Relaxed surfaces of Ra3As2O8 (R-3m)

Miller indices refer to the conventional cell with roughly a = 5.9 Å, c = 21.8 Å. A slab's termination, or an adsorbate's site, needn't be the most stable one. Unless it was free, the lattice is the bulk crystal's, which may come from another functional.

A (0001) slab with H2O added as an adsorbate (2 As, 2 H, 9 O and 3 Ra atoms), relaxed in r2SCAN with the first 5 atoms held:
16
Lattice="5.901 0 0 -2.9505 5.1104 0 0 0 21.4375" pbc="T T F"
Ra 5.894 0.001 6.844
O 2.949 0.113 7.268
O 1.563 2.495 7.293
O 4.319 2.503 7.277
As 2.946 1.7 7.856
Ra -0.001 3.414 9.445
O 2.941 5.084 9.373
O 2.95 1.685 9.557
As -2.939 5.092 11.066
O -0.022 1.581 11.628
O -1.563 4.311 11.644
O 1.572 4.319 11.654
Ra 3 1.667 12.175
H 0.342 2.314 13.248
H 1.081 3.607 13.289
O 0.89 2.841 13.863

A (0001) slab (2 As, 8 O and 3 Ra atoms), relaxed in r2SCAN with the first 5 atoms held:
13
Lattice="5.901 0 0 -2.9505 5.1104 0 0 0 21.4375" pbc="T T F"
Ra 5.894 0.001 6.844
O 2.949 0.113 7.268
O 1.563 2.495 7.293
O 4.319 2.503 7.277
As 2.946 1.7 7.856
O 2.943 5.104 9.379
Ra -0.006 3.411 9.468
O 2.953 1.688 9.557
As 2.946 5.109 11.079
O -0.005 1.591 11.654
O -1.575 4.316 11.653
O 1.57 4.313 11.662
Ra 2.947 1.702 12.092
